Relaxed structures from a DFT study of an O vacancy near the interface of amorphous Al2O3 on amorphous InGaZn4O7

They can include metastable forms and reference structures, such as a clean host or a free molecule. Learned potentials proposed many of the starting structures, and made any amorphous part.

A reaction's end (Al52Ga11H2In11O154Zn44, charge +2), relaxed in r2SCAN:
274
Lattice="11 0 0 0 11 0 0 0 25.5228" pbc="T T T"
O 2.187 0.335 0.01
Al 3.631 1.365 0.054
Zn 3.568 4.394 0.064
Zn 0.562 1.339 0.215
O 5.523 3.9 0.179
O 8.569 7.757 0.186
Al 10.692 4.58 0.372
Zn 2.254 6.978 0.403
Zn 5.099 8.65 0.397
Ga 6.653 0.505 0.524
Zn 10.522 7.908 0.458
O 7.007 9.734 0.596
In 7.568 5.818 0.677
O 3.219 8.853 0.809
Zn 8.624 2.317 1.423
O 6.019 7.201 1.439
O 2.994 5.599 1.457
O 3.954 1.893 1.712
O 10.426 1.566 1.841
O 6.878 1.371 2.131
O 7.766 3.988 2.076
O 0.883 7.604 2.106
In 7.749 8.449 2.134
O 10.855 4.472 2.165
In 5.713 3.199 2.274
Zn 4.471 6.519 2.384
Zn 1.358 5.699 2.597
O 8.71 6.605 2.587
Zn 2.378 8.891 2.64
Zn 10.695 10.894 2.772
Ga 3.055 0.958 3.044
O 9.544 9.355 2.971
O 1.669 10.682 3.038
Zn 0.337 2.774 3.183
O 4.891 4.88 3.327
Zn 10.489 7.671 3.529
In 8.956 4.816 3.647
O 3.801 7.896 3.637
O 6.955 9.573 3.673
Zn 6.316 0.604 3.841
O 2.16 2.416 3.838
O 4.399 10.975 3.816
O 5.464 2.499 4.396
Zn 5.258 8.959 4.445
O 1.958 5.451 4.463
In 3.451 3.844 4.641
Ga 8.661 10.006 4.617
O 10.206 3.362 4.731
O 10.297 0.162 4.791
Zn 5.751 5.769 4.833
O 0.956 8.389 4.854
O 9.969 6.317 5.06
Zn 2.627 7.279 5.093
Zn 1.085 10.347 5.081
O 7.572 5.017 5.281
O 7.668 0.427 5.356
O 6.372 7.393 5.584
Zn 4.3 0.552 5.681
In 0.386 4.827 5.765
O 8.939 8.652 5.843
Zn 9.425 1.573 5.881
Ga 8.151 6.865 5.912
O 4.651 4.669 6.09
O 2.438 0.231 6.177
In 6.45 3.253 6.159
O 5.005 9.754 6.217
In 10.794 7.973 6.594
O 1.823 3.573 6.698
Zn 1.498 1.659 6.937
O 3.288 7.672 6.859
Zn 6.629 10.77 6.881
O 5.405 1.452 7.056
O 8.191 2.451 7.124
Zn 5.358 8.125 7.234
Zn 2.877 9.581 7.359
O 0.586 6.165 7.452
O 10.715 1.463 7.584
O 0.866 9.382 7.608
O 8.719 6.858 7.746
Zn 4.671 5.117 7.965
O 6.239 4.021 8.213
Zn 2.336 6.809 8.265
O 6.726 9.589 8.406
Zn 4.205 1.165 8.549
Zn 9.693 2.847 8.48
Ga 1.964 3.812 8.549
O 5.602 6.744 8.553
Zn 0.084 10.819 8.591
Zn 6.937 2.284 8.713
Zn 7.301 5.619 8.765
Zn 10.276 5.73 8.941
O 3.833 10.284 8.941
O 2.574 2.114 8.959
In 8.292 8.454 9.132
O 8.811 4.468 9.244
O 3.13 5.085 9.15
O 0.407 3.996 9.475
O 9.496 10.091 9.603
O 5.657 1.382 9.925
O 8.541 2.028 10.045
O 2.439 7.601 9.97
Zn 5.643 10.199 10.025
O 10.449 7.088 10.32
O 1.123 10.933 10.267
Zn 5.541 7.266 10.406
O 7.541 7.028 10.457
Ga 8.501 0.31 10.675
In 2.813 9.581 10.678
Ga 8.407 3.715 10.935
In 2.116 1.657 10.979
Zn 3.485 5.137 11.144
Ga 1.082 7.214 11.108
O 4.743 8.828 11.248
Zn 10.718 9.859 11.284
O 7.133 10.326 11.28
Ga 5.419 2.428 11.389
O 6.633 3.836 11.384
Zn 0.384 4.346 11.424
O 3.748 3.222 11.683
O 9.562 4.864 11.813
Zn 8.993 6.896 11.797
O 3.426 0.297 11.86
O 4.928 6.128 11.971
O 1.199 8.797 12.044
O 9.662 0.305 12.101
O 1.692 5.703 12.141
O 0.68 2.574 12.188
O 9.357 8.649 12.62
Zn 6.447 5.26 12.748
Ga 10.125 1.785 13.004
Zn 4.759 7.875 12.95
Zn 7.721 9.619 12.976
O 5.628 1.559 13.125
O 8.539 2.751 13.12
Al 4.078 0.553 13.447
O 7.982 6.106 13.645
Zn 10.966 8.759 13.659
Zn 4.163 3.389 13.818
Zn 9.313 4.719 13.758
Al 1.81 6.141 13.961
O 3.094 7.428 14.008
Ga 7.056 2.317 14.148
H 2.96 4.535 14.144
O 6.368 8.345 14.076
Zn 1.429 2.551 14.202
O 0.223 6.933 14.191
O 3.172 1.772 14.274
O 6.09 4.002 14.322
O 10.896 3.988 14.421
O 4.203 9.996 14.374
O 0.012 1.229 14.459
O 7.213 10.694 14.584
O 1.274 9.705 14.82
Al 7.557 7.269 14.946
Al 2.844 8.916 14.968
H 4.045 6.412 15.213
Al 5.804 9.793 15.237
Al 0.313 10.986 15.594
O 7.799 1.886 15.816
O 1.649 5.734 15.782
Al 0.076 6.789 15.945
O 9.007 7.765 15.871
Al 8.11 0.17 16.013
Al 5.96 4.723 16.032
O 4.207 5.793 15.958
O 9.679 10.365 15.963
O 6.611 6.411 16.143
O 1.622 3.175 16.241
Al 10.957 3.972 16.163
O 4.59 3.393 16.284
Al 2.95 4.394 16.268
O 5.352 0.22 16.547
O 3.118 8.315 16.611
O 10.151 5.508 16.674
O 6.334 8.922 16.687
O 7.491 4.224 16.907
O 0.322 8.207 17.031
Al 9.681 8.928 17
O 0.872 0.53 17.084
Al 4.88 1.838 17.148
O 9.954 3.011 17.21
Al 8.047 2.601 17.493
Al 1.639 1.956 17.564
Al 8.653 5.358 17.615
Al 3.512 6.575 17.559
O 7.734 10.959 17.748
Al 6.418 7.463 17.772
O 3.315 1.532 17.946
Al 1.858 8.675 17.872
O 3.027 4.844 17.962
Al 6.069 10.259 17.99
O 6.237 2.409 18.197
O 5.055 6.501 18.428
O 7.797 6.611 18.513
O 2.386 7.243 18.691
O 9.492 9.424 18.686
O 2.235 10.061 18.843
O 1.145 2.976 18.911
O 8.873 1.891 18.993
Al 10.256 3.09 19.098
O 5.914 8.806 19.058
Al 8.956 0.138 19.237
O 9.17 4.564 19.154
O 5.126 0.175 19.335
Al 3.361 0.351 19.28
Al 2.529 4.225 19.548
Al 5.787 3.118 19.735
O 3.98 3.139 20.087
O 6.482 4.719 20.073
O 1.123 5.316 20.097
Al 5.206 5.937 20.119
Al 9.996 8.523 20.096
Al 8.178 5.634 20.193
O 0.724 8.435 20.153
O 10.687 0.26 20.271
Al 1.995 6.99 20.394
Al 1.189 10.165 20.449
O 9.303 7.019 20.475
O 3.569 5.596 20.64
Al 5.032 8.656 20.596
O 7.779 10.829 20.563
O 2.461 0.438 20.804
Al 6.133 0.365 20.903
O 10.561 3.024 20.93
O 3.302 8.353 21.007
O 5.933 2.095 21.157
O 5.864 7.175 21.2
Al 0.567 4.367 21.448
Al 10.757 1.433 21.686
O 9.531 9.2 21.672
O 5.302 10 21.668
Al 4.275 2.65 21.851
O 2.203 3.775 22.036
O 8.388 5.556 22.051
O 1.835 6.654 22.175
Al 9.033 7.305 22.219
Al 8.421 10.5 22.246
O 0.959 10.085 22.377
O 9.245 1.145 22.537
Al 3.292 5.347 22.536
Al 2.365 0.335 22.603
O 3.982 1.16 22.768
O 4.727 4.106 22.811
Al 2.982 8.087 22.788
O 1.081 1.632 22.947
O 6.844 0.339 22.985
O 10.792 4.806 22.989
O 7.637 7.952 23.023
Al 5.982 7.233 23.111
O 4.219 6.839 23.172
O 10.447 7.501 23.296
O 7.555 3.389 23.411
Al 8.96 4.584 23.372
Al 10.626 9.323 23.404
Al 5.076 10.576 23.404
O 3.263 9.864 23.512
Al 7.907 1.672 23.566
Al 0.825 6.362 23.693
Al 1.655 3.272 23.788
O 8.971 9.963 23.917
Al 6.044 4.227 24.014
O 2.283 5.093 24.102
O 5.757 8.882 24.108
O 6.546 5.889 24.222
O 1.949 7.875 24.261
Al 7.711 8.899 24.576
O 3.046 2.746 24.75
Al 2.13 9.584 25.044
O 5.059 0.428 25.095
O 0.416 3.167 25.131
O 0.305 9.551 25.115
O 9.082 4.729 25.152
O 8.024 1.479 25.289
O 0.349 6.149 25.455

A reaction's end (Al52Ga11H2In11O154Zn44, charge +2), relaxed in r2SCAN:
274
Lattice="11 0 0 0 11 0 0 0 25.5228" pbc="T T T"
Al 3.637 1.332 0.035
Zn 3.536 4.333 0.057
Zn 0.576 1.305 0.225
O 5.495 3.841 0.194
O 8.594 7.739 0.203
Al 10.714 4.534 0.356
Zn 2.263 6.97 0.427
Zn 5.115 8.634 0.426
Ga 6.662 0.487 0.532
Zn 10.543 7.867 0.46
O 7.035 9.719 0.6
In 7.604 5.812 0.709
O 3.229 8.83 0.813
Zn 8.626 2.313 1.424
O 3.004 5.562 1.439
O 6.038 7.188 1.459
O 3.928 1.883 1.693
O 10.431 1.551 1.837
O 6.875 1.369 2.132
O 7.758 3.979 2.086
O 10.867 4.441 2.148
O 0.896 7.583 2.095
In 7.763 8.445 2.15
In 5.696 3.184 2.283
Zn 4.472 6.501 2.376
Zn 1.359 5.671 2.579
O 8.723 6.594 2.589
Zn 2.374 8.894 2.648
Zn 10.716 10.888 2.791
Ga 3.054 0.954 3.048
O 9.553 9.354 2.977
O 1.676 10.68 3.038
Zn 0.336 2.76 3.184
O 4.887 4.871 3.332
Zn 10.5 7.67 3.52
O 3.814 7.895 3.619
In 8.945 4.809 3.656
O 6.964 9.582 3.677
Zn 6.33 0.599 3.841
O 2.162 2.421 3.83
O 4.413 10.972 3.799
O 5.444 2.49 4.41
O 1.956 5.468 4.445
Zn 5.25 8.979 4.444
Ga 8.669 10.024 4.618
O 10.202 3.371 4.726
In 3.435 3.852 4.653
O 10.302 0.177 4.794
Zn 5.739 5.785 4.829
O 0.957 8.397 4.824
O 9.957 6.327 5.053
Zn 2.627 7.295 5.069
Zn 1.074 10.354 5.16
O 7.56 5.028 5.28
O 7.68 0.45 5.358
O 6.364 7.409 5.575
Zn 4.343 0.607 5.659
In 0.379 4.854 5.744
O 8.935 8.665 5.838
Zn 9.429 1.603 5.882
Ga 8.14 6.884 5.912
O 4.643 4.688 6.087
O 2.481 0.298 6.152
In 6.445 3.276 6.166
O 5.027 9.796 6.215
In 10.793 8.002 6.569
O 1.835 3.617 6.658
O 3.288 7.742 6.819
Zn 1.518 1.698 6.927
Zn 6.65 10.796 6.899
O 5.432 1.481 7.063
O 8.194 2.484 7.135
Zn 5.382 8.168 7.233
Zn 2.91 9.646 7.34
O 0.583 6.208 7.423
O 0.841 9.523 7.456
O 10.725 1.539 7.554
O 8.692 6.882 7.741
Zn 4.662 5.152 7.956
O 6.227 4.064 8.214
Zn 2.35 6.864 8.212
O 6.75 9.588 8.407
Zn 4.218 1.236 8.549
Zn 9.692 2.898 8.486
Ga 1.95 3.876 8.506
O 5.557 6.786 8.556
Zn 0.065 10.886 8.552
Zn 6.953 2.341 8.724
Zn 7.265 5.675 8.782
O 2.586 2.195 8.93
Zn 10.225 5.782 8.876
O 3.835 10.354 8.937
O 3.093 5.167 9.11
O 8.783 4.518 9.245
In 8.344 8.483 9.175
O 0.375 4.044 9.408
O 9.474 10.201 9.594
O 5.665 1.452 9.923
O 2.354 7.746 9.869
Zn 5.629 10.222 9.997
O 8.545 2.1 10.086
O 1.123 0.049 10.213
O 10.335 7.211 10.198
Zn 5.515 7.331 10.408
O 7.496 7.061 10.456
Ga 8.454 0.377 10.701
In 2.8 9.671 10.686
Ga 8.397 3.804 10.946
In 2.108 1.76 10.955
Ga 0.982 7.334 10.976
Zn 3.429 5.252 11.094
O 4.702 8.877 11.248
Zn 10.71 10.034 11.238
Zn 0.362 4.418 11.346
O 7.091 10.375 11.267
Ga 5.425 2.514 11.375
O 6.633 3.924 11.403
O 3.741 3.324 11.608
O 9.563 4.962 11.804
Zn 8.945 6.956 11.804
O 3.395 0.407 11.863
O 1.093 8.894 11.94
O 1.609 5.828 11.99
O 4.893 6.168 11.957
O 9.617 0.38 12.141
O 0.63 2.656 12.152
O 9.238 8.713 12.579
Zn 6.439 5.359 12.766
Ga 10.086 1.873 13.005
Zn 4.643 7.877 12.962
Zn 7.593 9.633 12.975
O 5.66 1.644 13.093
O 8.548 2.901 13.203
Al 4.09 0.721 13.434
Zn 10.871 8.824 13.561
Zn 4.064 3.671 13.662
O 7.974 6.158 13.688
Zn 9.423 4.861 13.762
Al 1.727 6.27 13.836
O 2.867 7.666 13.78
H 2.852 4.791 13.955
O 0.046 6.947 14.05
Zn 1.424 2.719 14.149
O 6.252 8.322 14.093
O 3.179 2.005 14.194
Ga 7.009 2.462 14.169
O 5.997 4.101 14.319
O 4.165 10.159 14.33
O 10.947 1.474 14.532
O 0.079 4.223 14.453
O 1.133 9.881 14.627
O 7.124 10.642 14.606
Al 2.726 9.123 14.788
Al 7.488 7.311 14.983
Al 5.705 9.751 15.266
Al 0.241 0.106 15.535
O 7.725 1.885 15.824
O 1.619 6.197 15.75
Al 10.832 6.955 15.829
O 9.029 7.805 15.858
O 9.632 10.446 15.938
Al 8.021 0.167 15.998
H 2.267 6.907 15.962
Al 5.904 4.736 16.066
Al 10.989 4.008 16.19
O 4.172 5.511 16.197
O 6.608 6.396 16.187
O 4.788 3.127 16.337
O 1.677 3.267 16.344
O 3.019 8.567 16.398
O 5.348 0.091 16.618
Al 3.28 4.008 16.568
O 10.161 5.546 16.65
O 6.376 8.845 16.689
O 7.476 4.211 16.932
O 0.891 0.541 17.027
O 0.292 8.294 16.977
Al 9.674 9.027 16.999
O 9.97 3.039 17.199
Al 4.985 1.671 17.296
Al 8.063 2.595 17.492
Al 1.633 1.932 17.617
Al 8.677 5.322 17.619
Al 1.913 8.664 17.745
Al 3.623 6.18 17.78
Al 6.436 7.388 17.798
O 7.745 10.893 17.752
O 3.33 1.505 17.986
Al 6.11 10.147 18.004
O 3.098 4.542 18.224
O 6.331 2.32 18.303
O 7.839 6.573 18.542
O 5.147 6.392 18.569
O 2.457 7.189 18.568
O 9.508 9.403 18.71
O 2.225 10.006 18.827
O 8.925 1.837 18.955
O 1.125 2.842 19.025
Al 10.269 3.047 19.117
O 5.939 8.729 19.078
Al 8.978 0.1 19.245
O 9.196 4.523 19.155
O 5.148 0.123 19.328
Al 3.369 0.271 19.282
Al 5.875 3.039 19.818
Al 2.546 4.048 19.848
O 1.124 5.306 20.069
O 0.751 8.376 20.139
Al 10.023 8.462 20.091
O 4.074 2.999 20.228
O 6.554 4.636 20.16
Al 8.221 5.59 20.209
Al 5.277 5.838 20.246
O 10.711 0.232 20.287
Al 1.995 6.963 20.331
Al 1.202 10.113 20.44
O 9.368 6.949 20.5
Al 5.061 8.569 20.61
O 7.813 10.775 20.57
O 3.619 5.508 20.689
O 2.504 0.345 20.813
Al 6.165 0.272 20.891
O 10.495 3.034 20.965
O 3.332 8.27 20.973
O 6.071 2 21.229
O 5.914 7.121 21.258
Al 0.471 4.425 21.429
Al 10.761 1.428 21.676
O 9.55 9.146 21.666
O 5.334 9.925 21.671
Al 4.456 2.53 21.938
O 2.127 3.788 21.916
O 8.387 5.533 22.072
O 1.844 6.624 22.149
Al 9.053 7.278 22.235
Al 8.457 10.453 22.258
O 0.99 10.017 22.38
O 9.259 1.11 22.541
Al 3.294 5.305 22.535
Al 2.39 0.269 22.601
O 4.034 1.064 22.79
O 4.744 4.042 22.846
Al 2.99 8.028 22.769
O 1.117 1.595 22.896
O 6.88 0.249 23.03
O 10.77 4.804 23.005
O 7.661 7.92 23.055
O 4.234 6.785 23.179
Al 6.003 7.196 23.158
O 10.466 7.467 23.311
O 7.554 3.349 23.434
Al 8.945 4.559 23.396
Al 10.662 9.277 23.415
Al 5.107 10.501 23.419
O 3.29 9.792 23.5
Al 7.918 1.626 23.57
Al 1.65 3.221 23.73
Al 0.844 6.328 23.692
O 9.02 9.925 23.923
Al 6.054 4.192 24.062
O 2.274 5.017 24.053
O 5.771 8.83 24.134
O 6.566 5.849 24.262
O 1.973 7.816 24.258
Al 7.745 8.882 24.592
O 3.053 2.695 24.69
Al 2.153 9.538 25.032
O 5.066 0.376 25.112
O 0.424 3.12 25.094
O 0.337 9.5 25.121
O 9.089 4.692 25.173
O 8.038 1.452 25.296
O 2.194 0.302 25.482
O 0.377 6.103 25.453

A reaction's end (Al52Ga11H2In11O154Zn44, charge +2), relaxed in r2SCAN:
274
Lattice="11 0 0 0 11 0 0 0 25.5228" pbc="T T T"
O 2.17 0.315 0.032
Al 3.61 1.347 0.072
Zn 3.559 4.379 0.068
Zn 0.536 1.305 0.224
O 5.51 3.878 0.18
O 8.552 7.741 0.195
Al 10.676 4.558 0.378
Zn 2.242 6.966 0.408
Zn 5.081 8.639 0.417
Ga 6.633 0.492 0.527
Zn 10.506 7.891 0.451
O 6.985 9.721 0.612
In 7.551 5.802 0.682
O 3.201 8.836 0.812
Zn 8.611 2.301 1.43
O 6.009 7.187 1.447
O 2.982 5.582 1.456
O 3.937 1.88 1.728
O 10.408 1.545 1.851
O 6.863 1.362 2.133
O 7.748 3.971 2.082
O 0.871 7.59 2.092
In 7.738 8.434 2.143
O 10.839 4.452 2.17
In 5.693 3.178 2.275
Zn 4.459 6.501 2.381
Zn 1.341 5.684 2.585
O 8.699 6.589 2.587
Zn 2.356 8.881 2.643
Zn 10.704 10.878 2.794
O 9.535 9.346 2.971
Ga 3.043 0.936 3.061
O 1.663 10.665 3.056
Zn 0.326 2.754 3.182
O 4.882 4.858 3.321
Zn 10.473 7.656 3.511
In 8.942 4.798 3.645
O 3.797 7.889 3.619
O 6.952 9.569 3.676
Zn 6.32 0.582 3.832
O 2.145 2.4 3.846
O 4.405 10.951 3.802
O 5.428 2.471 4.417
O 1.949 5.44 4.447
Zn 5.234 8.973 4.427
In 3.439 3.831 4.638
Ga 8.659 10.002 4.614
O 10.197 3.349 4.733
O 10.299 0.151 4.801
Zn 5.746 5.76 4.816
O 0.944 8.365 4.822
O 9.948 6.306 5.048
Zn 2.615 7.269 5.06
Zn 1.071 10.317 5.151
O 7.672 0.433 5.347
O 7.561 4.997 5.279
O 6.375 7.386 5.548
Zn 4.347 0.592 5.662
In 0.375 4.828 5.745
O 8.928 8.648 5.841
Zn 9.42 1.573 5.875
Ga 8.146 6.858 5.9
O 2.484 0.268 6.14
O 4.646 4.666 6.075
In 6.447 3.25 6.162
O 5.031 9.772 6.209
In 10.787 7.979 6.57
O 1.823 3.575 6.67
Zn 1.474 1.667 6.839
O 3.297 7.705 6.803
Zn 6.652 10.772 6.888
O 5.432 1.456 7.081
O 8.192 2.449 7.128
Zn 5.373 8.13 7.19
Zn 2.911 9.609 7.328
O 0.581 6.181 7.416
O 0.853 9.492 7.45
O 10.73 1.481 7.568
O 8.716 6.85 7.731
Zn 4.67 5.112 7.942
O 6.224 4.013 8.221
Zn 2.355 6.803 8.179
O 6.779 9.598 8.411
Zn 9.693 2.852 8.47
Ga 1.945 3.795 8.522
O 5.601 6.748 8.496
Zn 4.2 1.183 8.552
Zn 0.112 10.843 8.588
Zn 6.933 2.271 8.71
Zn 7.286 5.625 8.756
Zn 10.234 5.731 8.875
O 3.846 10.304 8.913
O 2.597 2.148 9.007
O 3.095 5.108 9.084
In 8.348 8.459 9.145
O 8.783 4.464 9.237
O 0.371 4.016 9.412
O 9.55 10.102 9.63
O 2.375 7.716 9.825
O 5.673 1.353 9.938
O 8.557 2.019 10.049
Zn 5.693 10.211 10.017
O 10.38 7.111 10.245
Zn 5.545 7.301 10.335
O 1.141 10.966 10.269
O 7.535 7.037 10.435
Ga 8.529 0.31 10.694
In 2.838 9.616 10.656
Ga 8.387 3.71 10.919
In 2.119 1.688 11.022
Zn 3.508 5.119 11.032
Ga 1.045 7.257 10.95
O 4.758 8.856 11.196
Zn 10.763 9.925 11.325
O 7.201 10.265 11.284
Ga 5.419 2.396 11.402
O 6.62 3.815 11.384
Zn 0.335 4.371 11.358
O 3.757 3.239 11.674
O 9.524 4.87 11.814
O 4.921 6.138 11.819
Zn 8.959 6.891 11.791
O 3.412 0.3 11.882
O 1.671 5.752 11.967
O 1.173 8.772 11.993
O 9.655 0.29 12.164
O 0.64 2.628 12.163
Zn 6.386 5.247 12.724
O 9.418 8.543 12.762
Zn 4.79 7.907 12.895
Ga 10.132 1.804 13.041
Zn 7.814 9.641 13.013
O 5.611 1.536 13.126
O 8.501 2.708 13.125
Al 4.042 0.571 13.482
O 7.937 6.117 13.639
Zn 9.165 4.646 13.743
Al 2.031 6.127 13.726
Zn 0.106 8.607 13.659
Zn 4.175 3.415 13.765
O 3.052 7.57 13.793
H 5.26 6.292 14.018
O 6.405 8.412 14.059
O 3.136 1.824 14.246
Ga 7.015 2.3 14.177
Zn 1.439 2.768 14.184
O 6.09 3.991 14.336
O 2.657 4.606 14.402
O 4.202 10.022 14.413
O 0.096 1.287 14.454
O 10.714 3.96 14.48
O 0.567 6.79 14.504
H 4.807 6.257 14.632
O 7.218 10.741 14.593
O 1.264 9.693 14.823
Al 7.509 7.286 14.933
Al 2.843 8.893 14.937
Al 5.821 9.801 15.245
Al 0.333 0.013 15.565
O 9.042 7.805 15.844
O 7.76 1.914 15.858
Al 10.642 6.96 15.95
Al 8.107 0.215 16.021
O 9.675 10.414 15.954
Al 5.907 4.742 16.076
O 4.263 5.66 16.116
Al 10.822 3.87 16.194
Al 3.126 4.228 16.224
O 6.694 6.403 16.19
O 4.643 3.224 16.272
O 1.534 3.258 16.313
O 5.358 0.155 16.585
O 3.046 8.215 16.555
O 10.178 5.487 16.73
O 6.408 8.898 16.687
O 7.425 4.206 17.003
O 0.834 0.553 17.081
O 0.232 8.22 17.082
Al 9.643 9.049 17.058
Al 4.88 1.749 17.205
O 9.846 2.979 17.287
Al 1.604 1.97 17.581
Al 7.971 2.571 17.569
Al 3.568 6.482 17.555
Al 8.637 5.299 17.677
Al 6.434 7.425 17.795
Al 1.839 8.597 17.85
O 7.753 10.962 17.759
O 2.889 4.794 17.91
O 3.279 1.502 17.954
Al 6.096 10.218 18.007
O 6.21 2.347 18.267
O 5.07 6.481 18.495
O 7.823 6.597 18.549
O 2.406 7.187 18.678
O 9.447 9.428 18.749
O 2.199 10.006 18.811
O 1.093 2.925 18.966
O 8.808 1.888 19.092
O 5.929 8.777 19.067
Al 10.21 3.056 19.17
O 9.166 4.548 19.221
O 5.095 0.128 19.331
Al 8.936 0.14 19.304
Al 3.325 0.289 19.259
Al 2.472 4.193 19.524
Al 5.755 3.106 19.774
O 3.945 3.143 20.082
O 6.473 4.696 20.118
O 1.104 5.286 20.116
Al 9.982 8.493 20.128
Al 8.164 5.62 20.24
Al 5.194 5.913 20.169
O 0.71 8.397 20.151
O 10.666 0.246 20.286
Al 2.001 6.955 20.39
Al 1.167 10.129 20.439
O 9.292 6.997 20.521
Al 5.023 8.634 20.6
O 7.734 10.801 20.592
O 3.546 5.585 20.655
O 2.444 0.389 20.791
Al 6.086 0.349 20.91
O 10.535 3.001 20.991
O 3.29 8.331 21.006
O 5.87 2.07 21.183
O 5.856 7.162 21.23
Al 0.561 4.341 21.473
Al 10.736 1.4 21.719
O 9.516 9.19 21.695
O 5.273 9.98 21.68
Al 4.2 2.645 21.861
O 2.201 3.732 22.058
O 8.364 5.544 22.092
O 1.816 6.634 22.18
Al 9.012 7.287 22.257
Al 8.38 10.469 22.272
O 0.939 10.058 22.372
Al 2.344 0.301 22.597
O 9.215 1.113 22.55
Al 3.274 5.335 22.55
O 3.942 1.143 22.773
O 4.706 4.095 22.816
Al 2.958 8.071 22.79
O 6.814 0.317 23.014
O 1.065 1.597 22.965
O 10.783 4.792 23.006
O 7.614 7.95 23.041
Al 5.958 7.225 23.134
O 4.196 6.827 23.185
O 10.428 7.488 23.322
O 7.539 3.369 23.416
Al 8.952 4.554 23.387
Al 10.604 9.312 23.411
Al 5.05 10.56 23.416
O 3.239 9.844 23.517
Al 7.881 1.652 23.576
Al 0.81 6.345 23.704
Al 1.64 3.244 23.809
O 8.95 9.948 23.939
Al 6.027 4.211 24.014
O 2.265 5.072 24.11
O 5.732 8.868 24.125
O 6.52 5.875 24.236
O 1.926 7.859 24.267
Al 7.688 8.888 24.597
O 3.032 2.728 24.766
O 5.035 0.411 25.107
O 0.395 3.139 25.14
O 0.288 9.545 25.117
Al 2.112 9.568 25.052
O 9.064 4.705 25.165
O 8.007 1.464 25.298
O 0.332 6.126 25.463
